Relaxed structures from a DFT study of Ni on Si's site paired with one Si vacancy in NiSi (Pnma)

They can include metastable forms and reference structures, such as a clean host or a free molecule. Learned potentials proposed many of the starting structures, and made any amorphous part.

A periodic cell (Ni49Si46), relaxed in r2SCAN:
95
Lattice="0 0 -11.1402 0 10.0322 -5.5701 10.2218 0 5.5701" pbc="T T T"
Si 1.639 5.861 -13.454
Si 1.625 9.228 -13.456
Ni 0.037 7.568 -12.857
Ni 0.027 4.218 -12.838
Ni 2.6 7.537 -12.207
Si 4.202 5.854 -11.617
Si 4.202 9.212 -11.604
Si 0.907 0.835 -10.722
Si 0.902 4.2 -10.678
Si 0.927 7.548 -10.682
Si 6.016 7.522 -10.679
Ni 2.513 2.505 -10.093
Ni 7.619 5.845 -10.085
Ni 2.526 5.852 -10.087
Ni 2.54 9.137 -10.092
Ni 7.637 9.169 -10.089
Ni 5.084 2.495 -9.408
Ni 5.073 5.84 -9.412
Ni 5.086 9.196 -9.408
Ni 10.184 9.189 -9.447
Si 3.473 0.835 -8.802
Si 3.478 4.166 -8.822
Si 8.526 4.173 -8.797
Si 3.474 7.522 -8.807
Si 8.598 7.517 -8.82
Si 6.84 2.448 -7.927
Si 1.625 2.474 -7.887
Si 1.639 5.84 -7.884
Si 6.752 5.863 -7.888
Si 1.62 9.209 -7.938
Si 6.762 9.202 -7.895
Ni 0.023 0.835 -7.393
Ni 5.186 0.835 -7.305
Ni 0.037 4.134 -7.287
Ni 5.171 4.154 -7.309
Ni 0.027 7.484 -7.269
Ni 5.157 7.533 -7.3
Ni 2.607 0.835 -6.628
Ni 7.692 0.835 -6.584
Ni 2.6 4.165 -6.638
Ni 7.698 4.201 -6.611
Ni 2.594 7.528 -6.623
Ni 7.725 7.54 -6.641
Si 9.286 2.488 -6.097
Si 4.203 2.49 -6.035
Si 4.203 5.848 -6.047
Si 9.305 5.884 -6.027
Si 4.196 9.21 -6.033
Si 9.414 9.333 -5.906
Si 6.044 0.835 -5.097
Si 0.927 4.153 -5.112
Si 6.016 4.18 -5.109
Si 0.902 7.502 -5.108
Si 6.052 7.54 -5.109
Ni 0.749 0.835 -4.984
Ni 7.637 2.532 -4.519
Ni 2.541 2.565 -4.523
Ni 2.526 5.85 -4.517
Ni 7.619 5.856 -4.515
Ni 2.513 9.197 -4.523
Ni 7.594 9.19 -4.542
Ni 10.184 2.512 -3.877
Ni 5.086 2.506 -3.838
Ni 5.073 5.862 -3.842
Ni 10.184 5.891 -3.834
Ni 10.117 9.002 -3.754
Ni 5.084 9.207 -3.838
Si 3.42 0.835 -3.326
Si 8.574 0.835 -3.28
Si 8.598 4.185 -3.251
Si 3.478 7.536 -3.251
Si 3.474 4.18 -3.237
Si 8.526 7.529 -3.227
Si 1.62 2.493 -2.368
Si 6.84 9.253 -2.357
Si 6.762 2.499 -2.325
Si 6.752 5.84 -2.318
Ni 5.13 0.835 -1.759
Ni 0.041 0.835 -1.742
Ni 5.157 4.168 -1.73
Ni 5.17 7.548 -1.738
Ni 2.601 0.835 -1.079
Ni 7.719 0.835 -1.061
Ni 2.594 4.173 -1.053
Ni 7.725 4.162 -1.071
Ni 7.697 7.5 -1.041
Si 4.196 2.492 -0.463
Si 9.304 5.818 -0.457
Si 9.285 9.214 -0.527
Si 9.413 2.369 -0.336
Si 6.054 0.835 0.455
Si 6.051 4.162 0.462
Ni 7.594 2.511 1.028
Ni 10.184 5.811 1.736
Ni 10.117 2.7 1.816

A periodic cell (Ni49Si46), relaxed in r2SCAN:
95
Lattice="0 0 -11.1402 0 10.0322 -5.5701 10.2218 0 5.5701" pbc="T T T"
Si 1.632 5.858 -13.487
Si 1.597 9.269 -13.4
Ni 0.031 4.247 -12.834
Ni 0.041 7.577 -12.838
Ni 2.596 7.53 -12.208
Si 4.205 5.848 -11.606
Si 4.167 9.231 -11.616
Si 0.904 0.81 -10.688
Si 0.9 4.218 -10.682
Si 0.916 7.548 -10.691
Si 6.02 7.525 -10.675
Ni 2.51 2.511 -10.139
Ni 7.627 5.847 -10.083
Ni 2.524 5.86 -10.078
Ni 2.545 9.103 -10.077
Ni 7.639 9.19 -10.091
Ni 5.064 2.5 -9.418
Ni 5.085 5.839 -9.407
Ni 5.075 9.202 -9.419
Ni 10.189 9.172 -9.412
Si 3.464 0.835 -8.82
Si 3.477 4.174 -8.82
Si 3.48 7.502 -8.794
Si 8.603 7.527 -8.808
Si 1.642 2.511 -8.028
Si 6.782 2.493 -7.929
Si 1.64 5.81 -7.861
Si 6.768 5.874 -7.873
Si 1.635 9.164 -7.918
Si 6.737 9.201 -7.908
Ni 0.047 4.181 -7.4
Ni 5.167 0.849 -7.307
Ni 0.06 0.977 -7.31
Ni 5.163 4.173 -7.306
Ni 0.025 7.443 -7.254
Ni 5.149 7.508 -7.292
Ni 7.724 0.827 -6.65
Ni 2.588 0.936 -6.643
Ni 2.545 4.077 -6.631
Ni 7.705 4.179 -6.623
Ni 2.587 7.502 -6.611
Ni 7.721 7.585 -6.62
Si 9.312 2.503 -6.083
Si 4.226 2.522 -5.994
Si 4.158 5.811 -6.037
Si 9.291 5.898 -6.031
Si 4.184 9.197 -6.032
Si 9.446 9.362 -5.935
Si 0.581 2.834 -5.735
Si 6.05 0.832 -5.117
Si 6.03 4.168 -5.101
Si 0.891 7.445 -5.088
Si 6.023 7.529 -5.108
Ni 0.778 0.772 -4.9
Ni 7.641 2.493 -4.525
Ni 2.523 2.568 -4.503
Ni 7.611 5.846 -4.528
Ni 2.525 5.892 -4.499
Ni 2.503 9.179 -4.506
Ni 7.623 9.193 -4.515
Ni 10.16 2.515 -3.904
Ni 5.104 2.492 -3.817
Ni 5.073 5.851 -3.843
Ni 10.182 5.895 -3.844
Ni 5.069 9.211 -3.839
Ni 10.1 8.979 -3.702
Si 3.394 0.831 -3.323
Si 3.448 4.2 -3.273
Si 8.562 4.174 -3.251
Si 8.604 0.839 -3.216
Si 3.467 7.53 -3.243
Si 8.52 7.469 -3.204
Si 1.647 2.525 -2.332
Si 6.729 5.84 -2.318
Si 6.773 9.198 -2.33
Si 6.794 2.481 -2.25
Ni 5.107 0.827 -1.76
Ni 0.046 0.792 -1.728
Ni 5.135 4.169 -1.747
Ni 5.145 7.543 -1.732
Ni 2.577 0.819 -1.072
Ni 7.708 0.75 -1.064
Ni 7.709 4.224 -1.077
Ni 2.593 4.198 -1.045
Ni 7.706 7.481 -1.037
Si 4.193 2.499 -0.487
Si 9.313 9.158 -0.475
Si 9.378 5.724 -0.412
Si 6.047 0.85 0.44
Si 6.048 4.155 0.444
Ni 7.642 2.515 1.069
Ni 10.129 5.848 1.781
Ni 10.108 2.644 1.923
Si 8.729 0.84 2.18
Si 8.567 4.203 2.327

A periodic cell (Ni49Si46), relaxed in r2SCAN:
95
Lattice="0 0 -11.1402 0 10.0322 -5.5701 10.2218 0 5.5701" pbc="T T T"
Si 1.653 5.836 -13.478
Si 1.64 9.205 -13.442
Ni 0.046 7.529 -12.867
Ni 0.049 4.203 -12.846
Ni 2.603 7.501 -12.229
Si 4.204 5.844 -11.616
Si 4.176 9.224 -11.565
Si 0.917 0.835 -10.656
Si 0.92 4.204 -10.679
Si 6.02 7.533 -10.687
Si 0.942 7.556 -10.677
Ni 2.517 2.524 -10.079
Ni 2.524 5.88 -10.093
Ni 7.623 5.853 -10.082
Ni 2.467 9.174 -10.115
Ni 7.645 9.188 -10.101
Ni 5.069 2.497 -9.426
Ni 5.074 5.869 -9.413
Ni 5.084 9.155 -9.422
Ni 10.198 9.168 -9.424
Si 3.464 0.835 -8.815
Si 3.475 4.191 -8.833
Si 8.56 4.199 -8.791
Si 8.586 7.529 -8.811
Si 3.46 7.591 -8.836
Si 1.712 9.267 -7.956
Si 1.64 2.496 -7.872
Si 6.753 2.489 -7.905
Si 1.653 5.866 -7.908
Si 6.745 5.872 -7.872
Si 6.743 9.228 -7.906
Ni 0.034 0.835 -7.414
Ni 5.16 0.835 -7.305
Ni 0.046 4.173 -7.297
Ni 5.148 4.165 -7.305
Ni 0.049 7.498 -7.276
Ni 5.144 7.55 -7.304
Ni 2.603 4.201 -6.659
Ni 2.614 0.835 -6.649
Ni 7.696 0.835 -6.61
Ni 7.701 4.179 -6.621
Ni 2.594 7.524 -6.628
Ni 7.725 7.567 -6.619
Si 4.163 9.234 -6.07
Si 4.176 2.478 -5.995
Si 9.321 2.511 -6.048
Si 4.204 5.857 -6.046
Si 9.303 5.869 -6.029
Si 9.427 9.28 -5.963
Ni 0.723 0.835 -5.094
Si 0.941 4.145 -5.106
Si 6.02 4.168 -5.117
Si 0.92 7.498 -5.109
Si 6.023 7.53 -5.113
Si 5.993 0.835 -5.049
Ni 2.467 2.528 -4.545
Ni 7.645 2.513 -4.531
Ni 2.524 5.821 -4.523
Ni 7.623 5.849 -4.512
Ni 2.517 9.177 -4.509
Ni 7.632 9.192 -4.521
Ni 5.084 2.546 -3.852
Ni 10.198 2.534 -3.854
Ni 5.069 9.204 -3.856
Ni 5.074 5.833 -3.843
Ni 10.182 5.877 -3.837
Ni 10.131 9.081 -3.734
Si 8.586 0.835 -3.281
Si 3.46 4.11 -3.266
Si 3.475 7.51 -3.263
Si 8.586 4.173 -3.241
Si 8.56 7.502 -3.221
Si 1.712 2.434 -2.386
Si 6.743 2.474 -2.336
Si 6.745 5.829 -2.302
Si 6.753 9.213 -2.335
Ni 0.055 0.835 -1.726
Ni 5.14 0.835 -1.733
Ni 5.144 4.151 -1.734
Ni 5.148 7.537 -1.735
Ni 7.744 0.835 -1.061
Ni 2.594 4.177 -1.058
Ni 7.701 7.522 -1.05
Ni 2.558 0.835 -1.01
Ni 7.725 4.134 -1.049
Si 4.163 2.467 -0.5
Si 9.303 5.832 -0.459
Si 9.321 9.19 -0.478
Si 9.427 2.421 -0.393
Si 6.036 0.835 0.426
Si 6.023 4.172 0.457
Ni 7.632 2.509 1.049
Ni 10.182 5.824 1.733
Ni 10.131 2.62 1.836
Si 8.645 0.835 2.286

A periodic cell (Ni49Si46), relaxed in r2SCAN:
95
Lattice="0 0 -11.1402 0 10.0322 -5.5701 10.2218 0 5.5701" pbc="T T T"
Si 1.646 5.855 -13.467
Si 1.604 9.237 -13.428
Ni 0.045 7.545 -12.867
Ni 0.031 4.242 -12.827
Ni 2.599 7.535 -12.211
Si 4.206 5.849 -11.607
Si 4.184 9.217 -11.605
Si 0.904 0.828 -10.674
Si 0.907 4.205 -10.669
Si 0.918 7.546 -10.695
Si 6.017 7.535 -10.678
Ni 2.504 2.507 -10.087
Ni 2.523 5.856 -10.088
Ni 7.625 5.852 -10.08
Ni 2.515 9.155 -10.086
Ni 7.644 9.191 -10.096
Ni 5.056 2.496 -9.411
Ni 5.078 5.849 -9.408
Ni 5.073 9.216 -9.419
Ni 10.189 9.163 -9.436
Si 3.458 0.838 -8.798
Si 3.472 4.171 -8.819
Si 3.473 7.527 -8.82
Si 8.596 7.52 -8.816
Si 1.615 2.496 -7.871
Si 6.779 2.49 -7.931
Si 1.637 5.838 -7.894
Si 6.761 5.878 -7.874
Si 1.636 9.176 -7.913
Si 6.743 9.207 -7.912
Ni 0.077 0.864 -7.372
Ni 5.175 0.837 -7.309
Ni 0.088 4.187 -7.345
Ni 5.162 4.172 -7.306
Ni 0.034 7.463 -7.271
Ni 5.146 7.53 -7.301
Ni 7.73 0.833 -6.652
Ni 2.605 0.857 -6.629
Ni 2.597 4.167 -6.632
Ni 7.704 4.18 -6.625
Ni 2.595 7.506 -6.62
Ni 7.725 7.585 -6.624
Si 9.316 2.514 -6.054
Si 4.209 2.499 -6.021
Si 4.195 5.841 -6.035
Si 9.291 5.891 -6.029
Si 4.186 9.207 -6.033
Si 9.444 9.346 -5.959
Si 0.826 4.043 -5.175
Si 6.062 0.84 -5.12
Si 6.028 4.165 -5.104
Si 0.913 7.48 -5.104
Si 6.032 7.534 -5.11
Ni 0.708 0.894 -5.012
Ni 7.644 2.51 -4.514
Ni 2.534 2.578 -4.518
Ni 2.502 5.803 -4.523
Ni 7.619 5.844 -4.516
Ni 2.507 9.193 -4.512
Ni 7.632 9.195 -4.522
Ni 10.184 2.523 -3.855
Ni 10.18 5.89 -3.853
Ni 5.111 2.493 -3.82
Ni 5.07 5.851 -3.844
Ni 5.067 9.209 -3.842
Ni 10.126 9.049 -3.745
Si 3.406 0.848 -3.318
Si 3.461 7.513 -3.265
Si 8.6 0.843 -3.225
Si 3.483 4.173 -3.236
Si 8.587 4.172 -3.213
Si 8.548 7.495 -3.225
Si 1.64 2.519 -2.34
Si 6.734 5.846 -2.322
Si 6.776 9.205 -2.342
Si 6.804 2.482 -2.243
Ni 5.108 0.835 -1.757
Ni 0.043 0.821 -1.731
Ni 5.147 4.165 -1.728
Ni 5.145 7.538 -1.739
Ni 7.713 0.749 -1.063
Ni 2.573 0.831 -1.068
Ni 7.692 4.228 -1.066
Ni 2.593 4.186 -1.043
Ni 7.702 7.503 -1.049
Si 4.18 2.495 -0.464
Si 9.318 5.772 -0.458
Si 9.315 9.176 -0.486
Si 6.045 0.849 0.44
Si 6.04 4.157 0.462
Ni 7.635 2.516 1.06
Ni 10.187 5.809 1.732
Ni 10.139 2.655 1.881
Si 8.721 0.863 2.172
Si 8.56 4.19 2.327

A periodic cell (Ni49Si46), relaxed in r2SCAN:
95
Lattice="0 0 -11.1402 0 10.0322 -5.5701 10.2218 0 5.5701" pbc="T T T"
Si 1.639 5.851 -13.456
Si 1.597 9.232 -13.418
Ni 0.038 7.541 -12.856
Ni 0.024 4.239 -12.817
Ni 2.593 7.531 -12.201
Si 4.199 5.846 -11.597
Si 4.177 9.214 -11.595
Si 0.896 0.824 -10.664
Si 0.9 4.202 -10.658
Si 0.911 7.542 -10.684
Si 6.01 7.531 -10.667
Ni 2.496 2.503 -10.076
Ni 7.618 5.848 -10.07
Ni 2.515 5.853 -10.077
Ni 2.507 9.153 -10.076
Ni 7.637 9.187 -10.086
Ni 5.049 2.492 -9.4
Ni 5.071 5.845 -9.397
Ni 5.066 9.213 -9.409
Ni 10.181 9.159 -9.426
Si 3.451 0.835 -8.788
Si 3.465 4.167 -8.809
Si 8.553 4.187 -8.803
Si 3.466 7.524 -8.81
Si 8.589 7.516 -8.806
Si 1.606 2.492 -7.86
Si 6.772 2.486 -7.921
Si 1.63 5.834 -7.884
Si 6.754 5.874 -7.863
Si 1.628 9.172 -7.902
Si 6.736 9.204 -7.902
Ni 0.07 0.858 -7.364
Ni 5.168 0.833 -7.299
Ni 0.081 4.183 -7.335
Ni 5.155 4.168 -7.296
Ni 0.027 7.458 -7.261
Ni 5.139 7.526 -7.291
Ni 7.723 0.83 -6.641
Ni 2.598 0.853 -6.619
Ni 2.59 4.162 -6.622
Ni 7.697 4.177 -6.615
Ni 2.588 7.502 -6.61
Ni 7.717 7.581 -6.613
Si 4.202 2.495 -6.01
Si 9.309 2.51 -6.044
Si 4.188 5.837 -6.026
Si 9.284 5.888 -6.018
Si 4.179 9.203 -6.022
Si 9.437 9.343 -5.949
Si 0.819 4.039 -5.164
Si 6.055 0.836 -5.11
Si 6.022 4.162 -5.094
Si 0.906 7.476 -5.094
Si 6.024 7.53 -5.1
Ni 0.698 0.894 -5.005
Ni 7.637 2.506 -4.504
Ni 2.527 2.573 -4.506
Ni 2.496 5.799 -4.512
Ni 7.612 5.84 -4.506
Ni 2.5 9.19 -4.502
Ni 7.624 9.191 -4.511
Ni 5.104 2.489 -3.809
Ni 10.176 2.52 -3.845
Ni 5.063 5.847 -3.834
Ni 10.173 5.886 -3.842
Ni 5.06 9.205 -3.832
Ni 10.119 9.046 -3.735
Si 3.399 0.845 -3.307
Si 3.454 7.51 -3.256
Si 8.592 0.838 -3.215
Si 3.476 4.169 -3.226
Si 8.58 4.169 -3.203
Si 8.541 7.491 -3.215
Si 1.633 2.516 -2.328
Si 6.727 5.842 -2.311
Si 6.769 9.201 -2.332
Si 6.798 2.478 -2.232
Ni 0.036 0.817 -1.721
Ni 5.101 0.832 -1.746
Ni 5.14 4.16 -1.717
Ni 5.138 7.534 -1.729
Ni 7.706 0.745 -1.053
Ni 2.566 0.827 -1.058
Ni 7.685 4.224 -1.056
Ni 2.586 4.183 -1.032
Ni 7.694 7.499 -1.038
Si 4.173 2.491 -0.453
Si 9.308 9.172 -0.476
Si 9.311 5.768 -0.448
Si 6.038 0.846 0.451
Si 6.033 4.153 0.472
Ni 7.628 2.513 1.071
Ni 10.18 5.805 1.743
Ni 10.133 2.652 1.892
Si 8.715 0.86 2.182

A periodic cell (Ni49Si46), relaxed in r2SCAN:
95
Lattice="0 0 -11.1402 0 10.0322 -5.5701 10.2218 0 5.5701" pbc="T T T"
Si 1.66 5.805 -13.457
Si 1.64 9.199 -13.432
Ni 0.049 7.528 -12.855
Ni 0.017 4.297 -12.835
Ni 2.602 7.504 -12.2
Si 4.213 5.865 -11.6
Si 4.155 9.224 -11.537
Si 0.93 0.844 -10.676
Si 0.933 4.206 -10.713
Si 6.029 7.543 -10.678
Si 0.933 7.563 -10.657
Ni 2.519 2.526 -10.096
Ni 7.623 5.85 -10.074
Ni 2.527 5.904 -10.07
Ni 7.645 9.202 -10.097
Ni 2.476 9.202 -10.014
Ni 5.064 2.498 -9.428
Ni 5.09 5.874 -9.407
Ni 5.091 9.163 -9.41
Ni 10.204 9.176 -9.421
Si 3.47 0.833 -8.835
Si 3.48 4.202 -8.844
Si 8.589 7.54 -8.808
Si 3.488 7.574 -8.807
Si 1.644 2.511 -7.878
Si 6.745 2.495 -7.901
Si 1.643 5.857 -7.915
Si 6.771 5.882 -7.868
Si 6.752 9.242 -7.904
Si 1.657 9.078 -7.834
Ni 0.05 0.85 -7.429
Ni 5.159 0.814 -7.305
Ni 0.033 4.167 -7.297
Ni 5.164 4.191 -7.323
Ni 0.026 7.484 -7.268
Ni 5.168 7.552 -7.289
Ni 2.638 0.842 -6.686
Ni 2.605 4.228 -6.68
Ni 7.701 0.843 -6.606
Ni 7.7 4.183 -6.623
Ni 2.612 7.463 -6.579
Ni 7.734 7.593 -6.612
Si 4.216 2.507 -6.055
Si 9.37 2.536 -6.102
Si 4.167 9.216 -6.056
Si 4.234 5.85 -6.025
Si 9.29 5.893 -6.009
Si 9.451 9.31 -5.956
Ni 0.813 0.87 -5.145
Si 0.892 4.182 -5.123
Si 6.034 4.178 -5.116
Si 0.919 7.485 -5.084
Si 6.041 7.537 -5.097
Si 5.993 0.845 -5.048
Ni 2.534 2.724 -4.651
Ni 7.663 2.513 -4.557
Ni 2.536 5.802 -4.511
Ni 7.625 5.858 -4.501
Ni 2.519 9.164 -4.499
Ni 7.643 9.227 -4.518
Ni 10.205 2.541 -3.863
Ni 5.071 2.567 -3.866
Ni 5.075 9.204 -3.852
Ni 5.081 5.831 -3.828
Ni 10.175 5.86 -3.833
Ni 10.142 9.116 -3.729
Si 8.594 0.851 -3.285
Si 1.933 1.274 -3.171
Si 3.429 4.112 -3.179
Si 8.581 4.163 -3.245
Si 3.475 7.498 -3.246
Si 8.565 7.521 -3.232
Si 6.736 2.47 -2.357
Si 6.748 5.832 -2.289
Si 6.766 9.218 -2.331
Ni 0.071 0.821 -1.725
Ni 5.128 0.827 -1.735
Ni 5.159 4.154 -1.721
Ni 5.152 7.554 -1.724
Ni 7.744 0.848 -1.062
Ni 2.576 0.787 -1.046
Ni 7.719 4.121 -1.05
Ni 2.666 4.241 -1.001
Ni 7.702 7.529 -1.049
Si 4.137 2.467 -0.523
Si 9.289 5.826 -0.452
Si 9.322 9.196 -0.467
Si 9.44 2.41 -0.36
Si 6.026 0.846 0.42
Si 6.025 4.168 0.464
Ni 7.63 2.504 1.05
Ni 10.179 5.834 1.746
Ni 10.205 2.604 1.867
Si 8.639 0.872 2.322
Si 8.582 4.178 2.344

A periodic cell (Ni49Si46), relaxed in r2SCAN:
95
Lattice="0 0 -11.1402 0 10.0322 -5.5701 10.2218 0 5.5701" pbc="T T T"
Si 1.65 5.839 -13.481
Si 1.581 9.229 -13.429
Ni 0.036 7.464 -12.939
Ni 0.004 4.238 -12.818
Ni 2.608 7.526 -12.242
Si 4.217 5.865 -11.625
Si 4.201 9.219 -11.619
Si 0.892 0.834 -10.707
Si 0.889 4.215 -10.65
Si 0.92 7.539 -10.744
Si 6.013 7.525 -10.688
Ni 2.484 2.498 -10.075
Ni 7.599 5.84 -10.111
Ni 2.526 5.876 -10.102
Ni 2.571 9.036 -10.134
Ni 7.628 9.187 -10.073
Ni 5.067 2.487 -9.408
Ni 5.061 5.829 -9.428
Ni 5.097 9.193 -9.413
Ni 10.167 9.17 -9.447
Si 8.575 7.488 -8.864
Si 3.43 0.848 -8.762
Si 3.461 4.167 -8.841
Si 8.467 4.171 -8.814
Si 3.49 7.516 -8.799
Si 1.547 9.14 -7.962
Si 6.834 2.433 -7.938
Si 6.727 5.843 -7.918
Si 1.64 5.88 -7.915
Si 6.761 9.208 -7.886
Si 1.564 2.469 -7.834
Ni 0.097 4.247 -7.391
Ni 5.171 0.846 -7.304
Ni 5.159 4.15 -7.324
Ni 0.003 7.503 -7.302
Ni 5.151 7.54 -7.296
Ni 2.612 4.193 -6.682
Ni 7.676 7.496 -6.662
Ni 2.54 0.836 -6.572
Ni 7.683 0.841 -6.569
Ni 7.68 4.195 -6.623
Ni 2.581 7.55 -6.619
Si 9.271 2.503 -6.071
Si 4.197 5.852 -6.062
Si 9.282 9.071 -6.108
Si 4.2 2.504 -6.038
Si 9.278 5.868 -6.016
Si 4.169 9.23 -6.042
Si 0.869 4.155 -5.249
Si 6.034 0.851 -5.095
Si 6.015 4.19 -5.116
Si 0.889 7.478 -5.107
Si 6.036 7.568 -5.104
Ni 2.577 2.754 -4.554
Ni 7.585 9.251 -4.555
Ni 7.628 2.531 -4.501
Ni 2.518 5.81 -4.535
Ni 7.598 5.865 -4.52
Ni 2.491 9.21 -4.505
Ni 5.07 5.886 -3.854
Ni 10.169 5.934 -3.866
Ni 10.055 9.059 -3.915
Ni 1.304 0.9 -3.789
Ni 5.121 2.535 -3.817
Ni 10.165 2.518 -3.848
Ni 5.065 9.237 -3.843
Si 3.519 0.865 -3.436
Si 3.464 7.532 -3.275
Si 8.51 7.561 -3.256
Si 8.592 0.847 -3.238
Si 3.511 4.219 -3.198
Si 8.585 4.2 -3.234
Si 6.831 9.272 -2.359
Si 6.812 2.522 -2.265
Si 1.588 2.601 -2.307
Si 6.731 5.869 -2.338
Ni 5.114 0.844 -1.773
Ni 5.164 7.569 -1.755
Ni 10.218 0.798 -1.71
Ni 5.163 4.172 -1.712
Ni 2.559 0.825 -1.119
Ni 7.687 4.263 -1.088
Ni 7.689 7.509 -1.056
Ni 7.738 0.829 -1.035
Ni 2.594 4.196 -1.018
Si 4.157 2.485 -0.469
Si 9.297 5.805 -0.485
Si 9.269 9.206 -0.51
Si 6.009 0.862 0.42
Si 9.579 1.158 0.534
Si 6.068 4.127 0.469
Ni 7.647 2.421 1.041
Ni 10.175 5.76 1.71
Ni 10.136 2.858 1.806
Ni 10.219 0.838 3.878

A periodic cell (Ni49Si46), relaxed in r2SCAN:
95
Lattice="0 0 -11.1402 0 10.0322 -5.5701 10.2218 0 5.5701" pbc="T T T"
Si 1.635 5.873 -13.466
Si 1.621 9.24 -13.469
Ni 0.023 4.23 -12.851
Ni 0.033 7.58 -12.87
Ni 2.596 7.549 -12.22
Si 4.198 5.866 -11.629
Si 4.199 9.224 -11.617
Si 0.903 0.847 -10.734
Si 0.898 4.212 -10.691
Si 6.012 7.534 -10.691
Si 0.923 7.561 -10.694
Ni 2.509 2.517 -10.105
Ni 2.521 5.864 -10.099
Ni 7.615 5.857 -10.097
Ni 2.537 9.149 -10.105
Ni 7.633 9.181 -10.102
Ni 10.181 9.201 -9.46
Ni 5.08 2.507 -9.421
Ni 5.069 5.851 -9.425
Ni 5.082 9.208 -9.421
Si 3.47 0.847 -8.815
Si 3.474 4.178 -8.834
Si 8.522 4.184 -8.809
Si 3.47 7.534 -8.82
Si 8.594 7.529 -8.833
Si 1.615 9.221 -7.95
Si 1.621 2.486 -7.899
Si 6.836 2.461 -7.939
Si 1.635 5.852 -7.896
Si 6.748 5.874 -7.901
Si 6.758 9.214 -7.908
Ni 0.019 0.847 -7.405
Ni 5.182 0.847 -7.318
Ni 0.033 4.146 -7.3
Ni 5.166 4.166 -7.321
Ni 0.023 7.495 -7.281
Ni 5.153 7.545 -7.312
Ni 7.722 7.552 -6.654
Ni 2.604 0.847 -6.64
Ni 7.688 0.847 -6.597
Ni 2.596 4.177 -6.65
Ni 7.693 4.213 -6.624
Ni 2.59 7.541 -6.636
Si 9.281 2.5 -6.109
Si 4.198 5.86 -6.059
Si 4.199 2.501 -6.047
Si 9.3 5.896 -6.039
Si 4.192 9.222 -6.045
Si 9.409 9.345 -5.919
Si 6.04 0.847 -5.11
Si 0.923 4.165 -5.125
Si 6.012 4.192 -5.121
Si 0.898 7.514 -5.121
Si 6.048 7.552 -5.121
Ni 0.745 0.847 -4.997
Ni 7.59 9.203 -4.554
Ni 7.633 2.544 -4.531
Ni 2.537 2.577 -4.535
Ni 2.521 5.862 -4.529
Ni 7.615 5.869 -4.527
Ni 2.509 9.209 -4.535
Ni 5.082 2.518 -3.851
Ni 10.181 2.524 -3.89
Ni 5.069 5.874 -3.855
Ni 5.08 9.219 -3.851
Ni 10.18 5.903 -3.847
Ni 10.113 9.015 -3.766
Si 3.416 0.847 -3.338
Si 8.569 0.847 -3.293
Si 8.594 4.197 -3.263
Si 3.474 7.548 -3.264
Si 3.47 4.192 -3.25
Si 8.522 7.542 -3.239
Si 1.616 2.505 -2.38
Si 6.836 9.265 -2.369
Si 6.758 2.511 -2.337
Si 6.748 5.852 -2.331
Ni 0.037 0.847 -1.754
Ni 5.126 0.847 -1.771
Ni 5.167 7.56 -1.751
Ni 5.153 4.181 -1.742
Ni 2.597 0.847 -1.091
Ni 7.715 0.847 -1.074
Ni 2.59 4.185 -1.066
Ni 7.722 4.174 -1.083
Ni 7.693 7.513 -1.053
Si 4.192 2.504 -0.475
Si 9.3 5.83 -0.469
Si 9.281 9.226 -0.54
Si 9.409 2.381 -0.349
Si 6.051 0.847 0.442
Si 6.048 4.174 0.449
Ni 7.59 2.523 1.016
Ni 10.18 5.822 1.723
Ni 10.113 2.711 1.804

A periodic cell (Ni49Si46), relaxed in r2SCAN:
95
Lattice="0 0 -11.1402 0 10.0322 -5.5701 10.2218 0 5.5701" pbc="T T T"
Si 1.627 5.865 -13.486
Si 1.593 9.277 -13.4
Ni 0.026 4.254 -12.834
Ni 0.037 7.585 -12.838
Ni 2.592 7.537 -12.208
Si 4.2 5.855 -11.606
Si 4.162 9.238 -11.616
Si 0.9 0.818 -10.688
Si 0.896 4.226 -10.682
Si 6.016 7.533 -10.675
Si 0.912 7.556 -10.69
Ni 2.506 2.518 -10.138
Ni 2.519 5.867 -10.078
Ni 7.622 5.854 -10.083
Ni 2.541 9.109 -10.076
Ni 7.635 9.197 -10.091
Ni 5.059 2.508 -9.418
Ni 5.08 5.846 -9.407
Ni 5.071 9.209 -9.419
Ni 10.184 9.179 -9.411
Si 3.46 0.842 -8.821
Si 3.472 4.181 -8.82
Si 3.476 7.509 -8.794
Si 8.598 7.535 -8.808
Si 1.638 2.519 -8.027
Si 6.777 2.501 -7.929
Si 1.635 5.818 -7.861
Si 6.764 5.881 -7.873
Si 1.631 9.171 -7.918
Si 6.733 9.209 -7.908
Ni 0.043 4.188 -7.399
Ni 5.162 0.856 -7.307
Ni 0.056 0.984 -7.31
Ni 5.158 4.181 -7.306
Ni 0.021 7.45 -7.253
Ni 5.145 7.515 -7.292
Ni 7.72 0.835 -6.649
Ni 2.584 0.944 -6.644
Ni 2.541 4.085 -6.631
Ni 7.7 4.186 -6.623
Ni 2.583 7.509 -6.611
Ni 7.717 7.593 -6.62
Si 9.308 2.511 -6.083
Si 4.222 2.529 -5.994
Si 4.153 5.818 -6.036
Si 9.287 5.906 -6.031
Si 4.18 9.204 -6.032
Si 9.441 9.37 -5.935
Si 0.575 2.84 -5.735
Si 6.045 0.84 -5.117
Si 6.026 4.175 -5.101
Si 0.887 7.452 -5.088
Si 6.019 7.536 -5.108
Ni 0.777 0.778 -4.902
Ni 7.637 2.5 -4.525
Ni 2.519 2.576 -4.503
Ni 2.52 5.899 -4.499
Ni 7.607 5.854 -4.528
Ni 2.499 9.186 -4.505
Ni 7.619 9.201 -4.515
Ni 10.156 2.522 -3.904
Ni 5.1 2.5 -3.817
Ni 5.069 5.858 -3.842
Ni 10.178 5.902 -3.844
Ni 5.065 9.218 -3.839
Ni 10.095 8.987 -3.702
Si 3.39 0.839 -3.323
Si 3.443 4.207 -3.273
Si 8.557 4.181 -3.251
Si 8.599 0.847 -3.216
Si 3.462 7.537 -3.243
Si 8.516 7.476 -3.204
Si 1.642 2.532 -2.332
Si 6.724 5.848 -2.318
Si 6.768 9.205 -2.329
Si 6.79 2.488 -2.25
Ni 5.102 0.834 -1.76
Ni 0.042 0.799 -1.727
Ni 5.131 4.177 -1.747
Ni 5.14 7.551 -1.731
Ni 2.572 0.827 -1.072
Ni 7.704 0.758 -1.064
Ni 7.705 4.231 -1.077
Ni 2.588 4.205 -1.045
Ni 7.702 7.489 -1.037
Si 4.188 2.506 -0.487
Si 9.309 9.165 -0.474
Si 9.374 5.732 -0.412
Si 6.043 0.857 0.44
Si 6.044 4.162 0.444
Ni 7.637 2.522 1.069
Ni 10.124 5.856 1.781
Ni 10.103 2.649 1.923
Si 8.722 0.847 2.184
Si 8.563 4.21 2.327
